Relaxed structures from a DFT study of an O vacancy near the interface of Si4O5N2 on Si(001)

They can include metastable forms and reference structures, such as a clean host or a free molecule. Learned potentials proposed many of the starting structures, and made any amorphous part.

A reaction's end (H8N22O54Si154), relaxed in r2SCAN:
238
Lattice="11.5491 0 0 0 11.5491 0 -0.5436 -0.5228 28.8671" pbc="T T T"
O 10.908 7.314 0.159
O 0.397 11.349 0.309
O 3.304 11.321 0.33
Si 10.302 11.4 0.519
Si 9.295 3.844 0.573
O 5.144 6.027 0.59
Si 4.948 11.257 0.625
Si 2.203 3.564 0.672
Si 4.57 7.54 0.65
Si 5.197 3.287 0.826
Si 9.468 7.451 1.007
Si 2.273 7.588 1.02
Si 1.847 11.351 1.127
Si 9.568 1.786 1.81
O 5.57 8.076 1.821
Si 5.475 5.24 2.034
Si 1.801 5.528 2.033
Si 9.56 9.573 1.98
Si 5.493 1.459 2.132
Si 1.846 1.826 2.239
Si 9.384 5.516 2.23
Si 5.545 9.664 2.28
Si 1.824 9.422 2.383
Si 7.593 1.718 3.26
Si 11.361 1.855 3.412
Si 7.395 5.604 3.415
Si 11.41 5.555 3.431
Si 7.622 9.65 3.395
Si 3.66 5.561 3.51
Si 11.35 9.449 3.524
Si 3.708 1.72 3.631
Si 3.701 9.562 3.735
Si 7.508 3.647 4.729
Si 7.509 7.606 4.704
Si 7.595 -0.066 4.818
Si 11.37 7.492 4.817
Si 11.378 11.446 4.785
Si 3.713 3.683 4.914
Si 11.391 3.697 4.86
Si 3.713 7.512 4.874
Si 3.657 11.443 5.049
Si 9.42 7.527 6.134
Si 9.492 -0.109 6.189
Si 1.761 3.676 6.236
Si 5.659 3.666 6.212
Si 9.427 3.696 6.159
Si 1.753 7.53 6.189
Si 5.655 7.551 6.183
Si 5.672 11.423 6.22
Si 1.685 11.431 6.253
Si 5.666 5.62 7.546
Si 9.435 5.624 7.535
Si 1.731 9.472 7.536
Si 5.638 9.477 7.546
Si 9.464 9.475 7.502
Si 1.747 1.775 7.615
Si 5.644 1.763 7.592
Si 9.473 1.789 7.567
Si 1.764 5.622 7.575
Si 3.705 1.748 8.926
Si 7.557 1.754 8.938
Si 3.719 5.625 8.91
Si 7.551 5.624 8.941
Si 11.372 5.626 8.918
Si 3.676 9.493 8.869
Si 7.56 9.486 8.899
Si 11.376 9.481 8.897
Si -0.165 1.773 8.955
Si 3.691 7.588 10.244
Si -0.152 -0.169 10.307
Si 3.698 -0.175 10.289
Si 7.55 -0.167 10.311
Si -0.153 3.692 10.287
Si 3.711 3.676 10.262
Si 7.545 3.677 10.267
Si -0.151 7.582 10.262
Si 7.556 7.579 10.265
Si 9.459 3.637 11.609
Si 1.793 3.653 11.629
Si 5.629 3.686 11.627
Si 1.776 7.554 11.636
Si 9.484 7.601 11.614
Si 5.615 7.658 11.599
Si 1.792 -0.184 11.674
Si 5.61 -0.165 11.673
Si 9.476 -0.166 11.676
Si 9.504 5.61 12.826
Si 5.593 5.7 12.842
Si 1.79 5.587 12.948
Si 1.773 1.741 13.04
Si 5.609 1.764 13.019
Si 9.461 1.752 13.044
Si 1.833 9.448 13.065
Si 5.656 9.506 13.114
Si 9.468 9.481 13.067
Si 7.564 5.779 14.06
Si -0.187 5.452 14.224
Si 3.741 5.684 14.279
Si -0.162 1.671 14.411
Si 7.519 1.743 14.403
Si 3.704 1.796 14.411
Si -0.126 9.4 14.374
Si 3.743 9.461 14.513
Si 7.591 9.589 14.533
Si 7.406 3.884 15.332
Si -0.097 7.358 15.526
Si 7.623 7.517 15.649
Si 3.683 3.804 15.686
Si -0.191 -0.276 15.788
Si 3.737 -0.103 15.809
Si -0.23 3.602 15.756
Si 3.792 7.476 15.851
Si 7.611 -0.033 16.041
Si 9.136 3.858 16.826
Si 5.66 4.439 16.802
Si 5.822 6.788 16.946
Si 1.74 6.896 16.885
Si 9.589 7.038 16.884
Si 1.735 0.161 17.003
H 1.699 1.66 16.976
Si 1.792 4.375 16.982
Si 5.571 -0.05 17.314
Si 9.639 -0.134 17.433
N 9.517 5.383 17.547
O 8.3 2.734 17.777
H -0.224 3.135 18.055
O 1.393 7.869 18.17
O 5.34 10.104 18.212
N 5.642 1.338 18.43
O 6.052 3.941 18.353
O 9.361 10.133 18.385
O 10.197 0.974 18.489
O 2.086 3.673 18.455
O 6.3 6.942 18.511
N 9.88 7.614 18.511
Si 6.906 2.579 18.617
O 10.836 3.198 18.898
Si 9.874 6.002 19.121
Si 1.821 -0.034 19.345
H 11.182 3.972 19.375
Si 9.373 8.925 19.456
N 3.539 -0.096 19.61
Si 1.756 8.412 19.646
O 3.374 8.678 19.573
Si 4.4 9.941 19.556
Si 4.52 1.327 19.788
N 1.051 1.499 19.907
Si 10.831 1.452 19.95
Si 7.148 7.009 19.895
Si 1.923 3.039 19.953
N 7.787 8.618 20.038
N 1.143 10.015 20.018
O 7.399 2.289 20.123
N 8.505 5.884 20.151
N 3.468 2.557 20.569
O 1.225 7.147 20.607
O 1.139 4.343 20.723
Si 0.242 5.787 20.69
O 7.529 -0.327 20.812
O 10.619 0.078 20.834
O 10.324 9.106 20.801
O 5.388 9.684 20.809
H 6.142 6.754 20.927
O 10.084 2.46 21.021
Si 6.993 9.715 21.072
Si 7.018 1.158 21.249
Si -0.133 10.281 21.155
N 5.334 1.155 21.34
Si 8.949 5.606 21.78
N 10.686 5.848 22.041
H 2.853 0.557 22.08
Si 3.852 1.628 22.071
Si 9.174 2.643 22.344
O 8.537 4.132 22.297
O 7.915 1.62 22.509
O 8.045 6.676 22.584
O 7.286 9.262 22.613
O 0.521 10.435 22.648
Si 7.194 7.814 23.335
O 5.607 7.428 23.375
O 3.932 2.062 23.643
O 10.078 2.465 23.657
H 1.262 4.763 23.728
Si 10.938 6.162 23.723
O 10.776 7.752 24.054
Si 0.984 10.917 24.149
H 7.062 4.386 24.348
N 0.841 5.47 24.315
O 3.204 8.099 24.334
O 2.494 -0.045 24.368
O 9.63 5.543 24.477
O 0.027 0.569 24.64
Si 4.68 7.518 24.696
Si 3.566 1.056 24.914
N 7.807 7.754 24.935
Si 10.465 1.674 24.999
N 0.856 9.497 25.099
N 7.092 4.959 25.179
Si 8.364 6.095 25.33
Si 10.885 8.765 25.325
O 4.899 0.284 25.419
O 4.579 6.035 25.387
O 9.766 9.922 25.426
Si 2.172 8.519 25.535
O 9.205 0.929 25.69
N 5.351 8.63 25.825
O 11.018 2.79 26.013
Si 1.337 5.563 25.97
Si 7.032 8.837 26.047
N 7.254 10.558 26.03
O 3.017 1.967 26.135
Si 5.717 5.154 26.176
O 1.795 7.094 26.215
Si 8.884 11.003 26.27
O 2.465 4.484 26.406
O 2.931 9.402 26.647
Si 5.915 -0.071 26.651
O 10.867 7.924 26.703
N 5.086 3.68 26.799
Si 3.392 3.298 27.019
N -0.004 5.273 27.015
N 8.854 6.169 26.954
Si 4.423 9.118 27.171
O 6.478 1.305 27.301
Si -0.394 3.636 27.371
O 6.278 6.042 27.427
Si 10.446 6.528 27.423
O 7.426 8.39 27.566
Si 6.074 2.76 27.928
N 5.081 10.55 27.877
O 9.206 10.951 27.861
Si 7.61 6.805 27.96
O 0.717 2.851 28.23
O 4.342 7.902 28.216
O 9.885 3.621 28.335
O 7.43 3.447 28.479
H 1.207 7.306 28.532
N 3.189 2.99 28.735

A reaction's end (H8N22O54Si154), relaxed in r2SCAN:
238
Lattice="11.5491 0 0 0 11.5491 0 -0.5436 -0.5228 28.8671" pbc="T T T"
O 10.909 7.337 0.161
O 0.392 11.348 0.312
O 3.298 11.316 0.322
Si 10.298 11.388 0.532
Si 9.293 3.847 0.58
O 5.144 6.028 0.586
Si 4.571 7.542 0.641
Si 4.943 11.255 0.614
Si 2.218 3.568 0.684
Si 5.208 3.291 0.825
Si 9.466 7.455 1.009
Si 2.276 7.589 1.019
Si 1.846 11.351 1.126
Si 9.568 1.784 1.809
O 5.584 8.085 1.798
Si 5.477 5.245 2.032
Si 1.805 5.532 2.038
Si 9.557 9.571 1.994
Si 5.494 1.458 2.125
Si 1.851 1.825 2.24
Si 9.378 5.52 2.233
Si 5.546 9.667 2.272
Si 1.823 9.422 2.383
Si 7.592 1.718 3.258
Si 11.362 1.854 3.411
Si 7.392 5.61 3.42
Si 11.408 5.554 3.43
Si 7.617 9.652 3.401
Si 3.663 5.564 3.511
Si 11.352 9.446 3.53
Si 3.713 1.718 3.631
Si 3.704 9.56 3.73
Si 7.507 3.647 4.728
Si 7.506 7.609 4.71
Si 7.594 -0.063 4.821
Si 11.37 7.489 4.82
Si 11.379 11.445 4.786
Si 3.715 3.681 4.912
Si 11.39 3.696 4.859
Si 3.715 7.513 4.875
Si 3.661 11.44 5.048
Si 9.42 7.527 6.136
Si 9.492 -0.109 6.191
Si 1.762 3.675 6.232
Si 5.66 3.666 6.212
Si 9.426 3.695 6.159
Si 1.753 7.527 6.188
Si 5.654 7.553 6.189
Si 5.673 11.423 6.224
Si 1.687 11.43 6.251
Si 5.667 5.618 7.546
Si 9.435 5.622 7.536
Si 1.73 9.47 7.534
Si 9.464 9.474 7.505
Si 1.747 1.775 7.612
Si 5.645 1.764 7.593
Si 9.473 1.789 7.569
Si 1.765 5.62 7.573
Si 5.638 9.478 7.551
Si 3.703 1.748 8.924
Si 7.557 1.755 8.942
Si 3.719 5.622 8.907
Si 7.552 5.622 8.942
Si 11.374 5.624 8.918
Si 3.672 9.489 8.869
Si 7.561 9.484 8.904
Si 11.377 9.479 8.898
Si -0.163 1.773 8.955
Si 3.69 7.583 10.242
Si -0.151 -0.169 10.306
Si 3.692 -0.176 10.283
Si 7.55 -0.167 10.314
Si -0.151 3.691 10.288
Si 3.709 3.675 10.26
Si 7.545 3.679 10.273
Si -0.149 7.579 10.263
Si 7.556 7.575 10.269
Si 9.462 3.638 11.612
Si 1.794 3.652 11.631
Si 5.624 3.685 11.627
Si 1.778 7.548 11.637
Si 9.486 7.596 11.616
Si 5.612 7.653 11.599
Si 1.792 -0.182 11.675
Si 5.6 -0.169 11.664
Si 9.479 -0.165 11.676
Si 9.511 5.608 12.836
Si 5.581 5.697 12.847
Si 1.773 1.744 13.044
Si 5.596 1.758 13.009
Si 9.465 1.752 13.045
Si 1.788 5.584 12.955
Si 1.842 9.445 13.06
Si 5.648 9.505 13.108
Si 9.471 9.478 13.063
Si 7.558 5.765 14.054
Si -0.184 5.437 14.243
Si 3.733 5.683 14.295
Si -0.158 1.674 14.417
Si 7.507 1.724 14.38
Si 3.702 1.797 14.419
Si -0.117 9.401 14.362
Si 3.743 9.463 14.521
Si 7.584 9.598 14.516
Si 7.387 3.856 15.31
Si -0.071 7.364 15.523
Si 7.594 7.525 15.62
Si 3.67 3.803 15.704
Si -0.174 -0.281 15.775
Si 3.739 -0.101 15.818
Si -0.215 3.588 15.793
Si 3.78 7.481 15.87
Si 7.62 -0.034 16.029
Si 9.129 3.8 16.782
Si 5.66 4.429 16.805
Si 9.574 7.063 16.808
Si 5.817 6.782 16.949
Si 1.734 6.883 16.924
Si 1.739 0.166 17.013
H 1.711 1.667 16.978
Si 1.782 4.377 17.017
Si 5.586 -0.046 17.309
Si 9.662 -0.116 17.407
N 9.421 5.377 17.448
O 8.295 2.735 17.779
H -0.322 3.152 18.228
O 5.371 10.102 18.206
O 1.369 7.792 18.256
O 9.382 10.132 18.347
O 10.218 1.041 18.384
N 5.658 1.336 18.429
O 6.059 3.944 18.358
O 2.125 3.758 18.504
O 6.307 6.939 18.516
N 9.808 7.585 18.483
Si 6.91 2.579 18.627
Si 9.652 5.976 18.988
O 10.933 3.25 19.141
Si 1.836 -0.021 19.358
Si 9.37 8.941 19.433
Si 4.423 9.947 19.545
N 3.56 -0.1 19.595
H 11.133 5.616 19.572
O 3.406 8.672 19.551
Si 1.793 8.421 19.685
Si 4.532 1.325 19.787
N 1.098 1.506 19.902
Si 10.848 1.632 19.856
Si 7.122 7.036 19.911
Si 1.929 3.045 19.96
N 7.794 8.626 20.045
N 1.185 10.013 20.041
O 7.406 2.298 20.134
N 8.47 5.85 20.161
O 10.639 0.121 20.636
N 3.495 2.557 20.559
O 1.306 7.153 20.705
O 7.551 -0.316 20.828
O 10.336 9.135 20.756
O 5.404 9.685 20.806
O 1.326 4.364 20.888
Si 0.474 5.75 20.913
H 6.128 6.776 20.95
O 10.095 2.397 21.141
Si 7.005 9.733 21.082
Si -0.153 10.358 21.092
N 5.342 1.139 21.34
Si 7.023 1.168 21.262
Si 8.967 5.592 21.784
N 10.718 5.835 22.037
H 2.864 0.564 22.073
Si 3.861 1.635 22.059
O 8.532 4.143 22.316
Si 9.155 2.638 22.394
O 7.872 1.641 22.55
O 8.095 6.712 22.556
O 7.294 9.271 22.621
O 0.448 10.526 22.617
Si 7.214 7.818 23.331
O 5.632 7.412 23.365
O 3.939 2.071 23.634
Si 10.937 6.156 23.739
O 10.002 2.511 23.752
H 1.052 4.558 23.854
O 10.793 7.741 24.06
Si 0.953 10.957 24.118
O 2.466 -0.013 24.346
N 0.841 5.441 24.305
O 3.22 8.107 24.297
H 7.079 4.369 24.361
O 9.618 5.54 24.464
O 0.004 0.596 24.66
Si 4.688 7.515 24.677
Si 3.557 1.067 24.898
N 7.816 7.753 24.932
N 0.854 9.515 25.049
Si 10.443 1.691 25.051
N 7.093 4.962 25.179
Si 8.364 6.095 25.335
Si 10.892 8.779 25.318
O 4.879 0.277 25.409
O 4.581 6.037 25.378
O 9.765 9.929 25.423
Si 2.175 8.539 25.483
O 9.204 0.934 25.763
N 5.351 8.626 25.812
Si 1.34 5.571 25.965
Si 7.029 8.836 26.041
N 7.248 10.556 26.024
O 3.016 1.98 26.124
O 11.022 2.806 26.052
Si 5.716 5.157 26.172
O 1.778 7.111 26.151
Si 8.877 10.993 26.289
O 2.468 4.498 26.413
Si 5.902 -0.074 26.638
O 2.928 9.406 26.611
O 10.876 7.945 26.702
N 5.088 3.684 26.796
Si 3.394 3.303 27.018
N 0.008 5.293 27.028
N 8.865 6.179 26.953
Si 4.413 9.114 27.153
O 6.462 1.301 27.291
Si -0.384 3.66 27.401
O 6.283 6.044 27.422
Si 10.455 6.549 27.426
O 7.422 8.39 27.561
Si 6.078 2.76 27.92
N 5.071 10.544 27.865
O 9.189 10.902 27.879
Si 7.614 6.808 27.958
O 0.725 2.864 28.247
O 4.319 7.896 28.195
O 9.903 3.663 28.374
O 7.447 3.434 28.456
H 1.22 7.304 28.526
N 3.198 2.992 28.735

A reaction's end (H8N22O54Si154), relaxed in r2SCAN:
238
Lattice="11.5491 0 0 0 11.5491 0 -0.5436 -0.5228 28.8671" pbc="T T T"
O 10.912 7.277 0.146
O 0.403 11.347 0.309
O 3.311 11.323 0.33
Si 10.309 11.395 0.521
Si 9.305 3.828 0.56
O 5.154 6.022 0.593
Si 4.954 11.251 0.626
Si 2.207 3.559 0.676
Si 4.577 7.533 0.655
Si 5.2 3.277 0.829
Si 9.475 7.436 0.998
Si 2.277 7.585 1.018
Si 1.854 11.35 1.128
Si 9.571 1.78 1.812
O 5.559 8.068 1.842
Si 5.482 5.232 2.036
Si 1.807 5.527 2.034
Si 9.567 9.562 1.972
Si 5.495 1.453 2.138
Si 1.849 1.823 2.243
Si 9.396 5.504 2.221
Si 5.546 9.66 2.285
Si 1.83 9.42 2.384
Si 7.595 1.718 3.263
Si 11.363 1.856 3.414
Si 7.405 5.598 3.41
Si 11.415 5.556 3.432
Si 7.627 9.646 3.391
Si 3.665 5.561 3.511
Si 11.354 9.448 3.522
Si 3.71 1.722 3.637
Si 3.702 9.566 3.741
Si 7.509 3.648 4.733
Si 7.512 7.603 4.702
Si 7.596 -0.069 4.817
Si 11.37 7.494 4.819
Si 11.376 11.446 4.785
Si 3.712 3.686 4.918
Si 11.391 3.7 4.862
Si 3.713 7.514 4.876
Si 3.655 11.446 5.055
Si 9.419 7.532 6.136
Si 9.49 -0.105 6.191
Si 1.76 3.683 6.239
Si 5.658 3.673 6.216
Si 9.426 3.701 6.163
Si 1.752 7.535 6.191
Si 5.655 7.555 6.184
Si 5.672 11.427 6.22
Si 1.681 -0.112 6.256
Si 9.432 5.631 7.54
Si 1.726 9.479 7.538
Si 5.634 9.483 7.547
Si 9.459 9.481 7.506
Si 1.741 1.782 7.616
Si 5.641 1.768 7.592
Si 9.469 1.794 7.568
Si 1.76 5.629 7.581
Si 5.662 5.627 7.552
Si 3.699 1.759 8.925
Si 7.552 1.762 8.94
Si 3.714 5.637 8.919
Si 7.547 5.635 8.947
Si 11.367 5.637 8.925
Si 3.67 9.504 8.871
Si 7.554 9.496 8.903
Si 11.371 9.491 8.901
Si 11.379 1.784 8.957
Si -0.16 -0.155 10.31
Si 3.687 -0.16 10.289
Si 7.542 -0.156 10.315
Si -0.16 3.701 10.292
Si 3.704 3.683 10.266
Si 7.538 3.685 10.27
Si -0.16 7.595 10.269
Si 3.679 7.605 10.252
Si 7.548 7.593 10.271
Si 1.785 3.666 11.634
Si 5.623 3.696 11.632
Si 9.45 3.65 11.612
Si 1.763 7.574 11.646
Si 9.474 7.62 11.622
Si 5.605 7.675 11.604
Si 1.783 -0.164 11.678
Si 5.596 -0.147 11.673
Si 9.468 -0.148 11.68
Si 9.491 5.625 12.825
Si 5.576 5.713 12.841
Si 5.598 1.775 13.03
Si 1.777 5.603 12.95
Si 1.762 1.758 13.052
Si 9.453 1.768 13.051
Si 1.818 9.475 13.075
Si 5.639 9.531 13.116
Si 9.46 9.505 13.075
Si 7.547 5.801 14.054
Si -0.202 5.463 14.221
Si 3.726 5.69 14.281
Si -0.176 1.705 14.427
Si 3.692 1.818 14.425
Si 7.513 1.763 14.412
Si -0.14 9.432 14.393
Si 3.729 9.471 14.52
Si 7.576 9.627 14.531
Si 7.371 3.907 15.328
Si -0.112 7.376 15.514
Si 7.59 7.556 15.626
Si 3.643 3.824 15.707
Si -0.201 -0.235 15.819
Si 3.734 -0.09 15.812
Si -0.255 3.631 15.778
Si 3.769 7.48 15.851
Si 7.613 -0.003 16.068
Si 9.112 3.925 16.801
Si 5.631 4.46 16.805
Si 9.554 7.099 16.848
Si 5.808 6.809 16.938
Si 1.717 6.879 16.881
Si 1.738 0.168 17.018
H 1.706 1.664 17.023
Si 1.73 4.351 17.009
Si 5.565 -0.023 17.319
Si 9.648 -0.085 17.498
N 9.458 5.462 17.492
O 8.306 2.791 17.798
O 1.395 7.873 18.156
O 5.356 10.127 18.216
H 10.63 2.758 18.315
N 5.623 1.368 18.432
O 2.079 3.617 18.448
O 6.038 3.969 18.358
O 6.314 6.975 18.495
N 9.886 7.658 18.469
O 9.432 10.206 18.492
O 10.192 1.035 18.615
Si 6.892 2.61 18.616
O 10.818 3.545 18.856
Si 9.925 6.027 19.066
Si 1.822 -0.062 19.353
Si 9.403 8.919 19.471
N 3.537 -0.099 19.613
H 10.216 3.432 19.614
Si 1.783 8.385 19.632
O 3.395 8.675 19.552
Si 4.412 9.945 19.552
Si 4.487 1.351 19.785
Si 7.178 7.019 19.869
N 1.006 1.45 19.962
Si 1.841 3.045 19.952
N 7.807 8.637 20.035
N 1.153 9.983 20.023
Si 10.849 1.231 20.127
O 7.391 2.301 20.121
N 8.547 5.906 20.113
N 3.399 2.54 20.571
Si 0.242 5.78 20.638
O 1.265 7.13 20.597
O 1.143 4.352 20.743
O 7.516 -0.308 20.828
O 10.372 8.986 20.823
O 5.396 9.685 20.809
H 6.176 6.751 20.903
O 10.599 -0.077 21.012
O 10.068 2.375 21.003
Si 7 9.722 21.072
Si 6.987 1.177 21.247
Si -0.077 10.131 21.217
N 5.307 1.186 21.334
Si 8.98 5.629 21.744
N 10.705 5.861 22.019
H 2.842 0.525 22.093
Si 3.811 1.623 22.069
O 8.584 4.135 22.236
Si 9.161 2.636 22.349
O 7.883 1.644 22.512
O 8.047 6.66 22.57
O 7.295 9.253 22.608
O 0.62 10.299 22.677
Si 7.199 7.801 23.324
O 5.609 7.424 23.369
O 3.907 2.046 23.645
O 10.083 2.436 23.639
H 1.508 5.131 23.636
Si 10.948 6.161 23.704
O 10.763 7.757 24.028
Si 1.021 10.858 24.172
H 7.049 4.383 24.323
N 0.841 5.465 24.319
O 2.516 -0.085 24.4
O 3.201 8.071 24.355
O 9.65 5.533 24.47
O 0.03 0.518 24.571
Si 4.688 7.505 24.698
Si 3.576 1.039 24.923
N 7.814 7.736 24.923
Si 10.49 1.633 24.973
N 0.866 9.462 25.147
N 7.1 4.939 25.165
Si 8.372 6.076 25.316
Si 10.887 8.735 25.324
O 4.923 0.284 25.416
O 4.59 6.015 25.375
O 9.774 9.895 25.44
Si 2.183 8.482 25.575
O 9.227 0.9 25.67
N 5.362 8.617 25.824
O -0.485 2.73 25.994
Si 1.342 5.539 25.971
Si 7.044 8.822 26.038
N 7.265 10.544 26.029
O 3.028 1.94 26.15
Si 5.725 5.134 26.167
O 1.833 7.055 26.263
Si 8.895 10.986 26.271
O 2.473 4.46 26.401
Si 5.932 -0.079 26.654
O 10.875 7.871 26.686
O 2.947 9.379 26.67
N 5.094 3.662 26.795
N 8.851 6.139 26.943
Si 3.4 3.28 27.022
N -0.012 5.23 26.99
Si 4.446 9.105 27.179
O 6.499 1.295 27.306
Si -0.387 3.59 27.349
O 6.281 6.026 27.416
Si 10.444 6.484 27.411
O 7.442 8.371 27.555
Si 6.078 2.747 27.931
N 5.095 10.544 27.88
O 9.213 10.952 27.863
Si 7.615 6.785 27.95
O 0.718 2.832 28.237
O 4.38 7.893 28.228
O 9.871 3.564 28.286
O 7.423 3.449 28.493
H 1.199 7.304 28.537
N 3.193 2.985 28.739

A reaction's end (H8N22O54Si154), relaxed in r2SCAN:
238
Lattice="11.5491 0 0 0 11.5491 0 -0.5436 -0.5228 28.8671" pbc="T T T"
O 10.911 7.284 0.154
O 3.305 11.324 0.328
O 0.398 11.35 0.306
Si 10.303 11.411 0.511
Si 9.295 3.84 0.557
O 5.155 6.026 0.591
Si 4.948 11.257 0.628
Si 2.198 3.563 0.664
Si 4.575 7.536 0.656
Si 5.188 3.285 0.817
Si 9.47 7.442 1
Si 2.275 7.586 1.011
Si 1.848 11.351 1.125
Si 9.561 1.788 1.809
O 5.553 8.07 1.846
Si 5.473 5.232 2.034
Si 1.797 5.527 2.027
Si 9.556 9.571 1.964
Si 5.485 1.462 2.132
Si 1.842 1.827 2.237
Si 9.383 5.509 2.222
Si 5.537 9.664 2.288
Si 1.82 9.419 2.378
Si 7.584 1.718 3.261
Si 11.353 1.856 3.41
Si 7.394 5.596 3.413
Si 11.404 5.553 3.427
Si 7.619 9.646 3.391
Si 3.654 5.558 3.507
Si 11.342 9.447 3.516
Si 3.7 1.721 3.634
Si 3.691 9.563 3.74
Si 7.498 3.644 4.735
Si 7.5 7.601 4.702
Si 7.584 -0.07 4.817
Si 11.356 7.49 4.813
Si 11.363 11.443 4.782
Si 3.701 3.683 4.917
Si 11.378 3.698 4.86
Si 3.701 7.509 4.874
Si 3.643 11.444 5.053
Si 9.407 7.524 6.136
Si 9.477 -0.113 6.193
Si 1.746 3.676 6.237
Si 5.645 3.666 6.218
Si 9.415 3.694 6.165
Si 1.736 7.524 6.185
Si 5.643 7.547 6.183
Si 5.659 11.42 6.222
Si 1.667 11.43 6.253
Si 9.419 5.622 7.543
Si 1.707 9.466 7.53
Si 5.619 9.473 7.549
Si 9.444 9.47 7.509
Si 1.724 1.775 7.614
Si 5.627 1.76 7.597
Si 9.455 1.786 7.572
Si 1.745 5.62 7.579
Si 5.65 5.62 7.554
Si 3.679 1.746 8.924
Si 7.538 1.753 8.948
Si 3.699 5.623 8.916
Si 11.355 5.624 8.927
Si 3.647 9.483 8.863
Si 7.537 9.479 8.909
Si 11.359 9.476 8.902
Si 11.365 1.773 8.961
Si 7.534 5.623 8.953
Si -0.174 -0.171 10.31
Si 3.656 -0.184 10.275
Si 7.525 -0.172 10.319
Si -0.175 3.689 10.297
Si 3.688 3.67 10.266
Si 7.524 3.676 10.283
Si -0.173 7.579 10.274
Si 3.659 7.588 10.251
Si 7.531 7.576 10.284
Si 9.44 3.644 11.626
Si 1.771 3.654 11.638
Si 5.601 3.673 11.638
Si 5.578 7.647 11.611
Si 9.464 7.605 11.631
Si 1.765 -0.187 11.685
Si 5.559 -0.182 11.651
Si 9.458 -0.169 11.681
Si 1.749 7.551 11.656
Si 9.479 5.618 12.849
Si 5.538 5.686 12.857
Si 1.755 1.744 13.05
Si 5.564 1.729 13.008
Si 9.443 1.747 13.049
Si 1.752 5.582 12.969
Si 1.797 9.45 13.086
Si 5.613 9.51 13.109
Si 9.451 9.487 13.086
Si 7.517 5.78 14.053
Si -0.217 5.463 14.261
Si 3.689 5.659 14.319
Si -0.176 1.693 14.421
Si 7.478 1.68 14.372
Si 3.68 1.792 14.435
Si -0.152 9.407 14.42
Si 3.711 9.448 14.526
Si 7.55 9.607 14.516
Si 7.308 3.825 15.233
Si -0.14 7.367 15.587
Si 7.549 7.549 15.613
Si -0.174 -0.233 15.811
Si 3.74 -0.115 15.822
Si -0.264 3.602 15.794
Si 3.646 3.782 15.76
Si 3.738 7.465 15.873
Si 7.636 -0.052 16.07
Si 9.047 3.791 16.68
Si 5.657 4.456 16.796
Si 9.474 7.039 16.849
Si 1.701 6.879 16.946
Si 1.755 0.172 17.037
Si 1.711 4.353 17.012
Si 5.782 6.816 16.956
H 1.753 1.673 17.064
Si 5.59 -0.044 17.308
N 9.197 5.373 17.312
Si 9.706 -0.129 17.497
O 8.282 2.67 17.694
O 5.381 10.119 18.221
O 6.085 3.956 18.334
O 1.446 7.79 18.301
N 5.649 1.351 18.421
O 9.626 10.07 18.404
O 6.225 7.026 18.525
N 9.713 7.421 18.512
O 10.201 1.034 18.581
Si 6.919 2.583 18.585
O 1.762 3.757 18.582
H 0.231 4.847 18.975
Si 9.534 5.652 18.965
Si 1.852 -0.063 19.375
H 9.745 4.212 19.356
O -0.118 5.674 19.361
Si 9.438 8.809 19.425
N 3.569 -0.092 19.62
O 3.476 8.678 19.607
Si 4.464 9.965 19.575
Si 1.876 8.38 19.735
Si 4.537 1.34 19.776
Si 7.089 7.142 19.9
N 1.024 1.465 19.978
N 7.822 8.715 20.007
Si 10.844 1.255 20.074
O 7.429 2.333 20.092
Si 1.879 3.025 20.051
N 1.22 9.979 20.071
N 8.331 5.946 20.165
N 3.462 2.545 20.542
O 7.59 -0.252 20.822
O 1.46 7.16 20.816
O 10.431 8.935 20.767
O 5.453 9.771 20.836
O 10.601 -0.086 20.931
Si 0.535 5.786 20.912
O 10.15 2.417 20.963
O 1.309 4.306 21.012
H 6.082 7.013 20.957
Si 7.062 9.789 21.077
Si 7.05 1.225 21.235
Si -0.081 10.132 21.191
N 5.367 1.21 21.327
Si 8.957 5.663 21.715
N 10.73 5.907 21.987
H 2.898 0.548 22.074
Si 3.877 1.637 22.063
O 8.65 4.167 22.233
Si 9.243 2.674 22.297
O 7.955 1.696 22.488
O 8.099 6.71 22.6
O 7.356 9.303 22.611
O 0.567 10.331 22.676
Si 7.233 7.853 23.328
O 5.642 7.478 23.371
O 3.944 2.06 23.639
O 10.155 2.468 23.603
Si 10.937 6.185 23.698
H 1.1 4.618 23.782
O 10.804 7.767 24.057
Si 1.014 10.886 24.158
H 7.061 4.404 24.321
N 0.841 5.465 24.275
O 3.225 8.118 24.337
O 2.519 -0.061 24.361
O 9.638 5.555 24.452
O 0.049 0.551 24.596
Si 4.705 7.539 24.689
Si 3.583 1.048 24.908
N 7.831 7.772 24.934
Si 10.496 1.667 24.957
N 0.875 9.497 25.142
N 7.099 4.968 25.159
Si 8.373 6.103 25.312
Si 10.902 8.765 25.343
O 4.917 0.281 25.414
O 4.595 6.048 25.363
O 9.786 9.925 25.435
Si 2.191 8.509 25.546
O 9.222 0.931 25.633
N 5.372 8.637 25.832
Si 1.331 5.547 25.94
O 11.048 2.774 25.982
N 7.271 10.566 26.032
O 3.029 1.955 26.128
Si 7.053 8.846 26.051
Si 5.723 5.16 26.158
O 1.793 7.073 26.186
Si 8.9 11.021 26.256
O 2.46 4.466 26.368
Si 5.928 -0.068 26.654
O 10.873 7.911 26.71
O 2.947 9.371 26.673
N 5.087 3.687 26.785
N 8.859 6.16 26.938
Si 3.394 3.296 27.004
N -0.003 5.253 26.998
Si 4.448 9.111 27.183
O 6.485 1.315 27.295
Si -0.393 3.615 27.351
O 6.285 6.045 27.41
Si 10.45 6.508 27.416
O 7.447 8.389 27.567
O 9.223 11 27.847
Si 6.069 2.767 27.922
Si 7.619 6.799 27.948
N 5.092 10.554 27.882
O 0.708 2.837 28.225
O 4.383 7.898 28.232
O 9.868 3.587 28.291
O 7.417 3.461 28.483
H 1.211 7.301 28.522
N 3.183 2.997 28.721
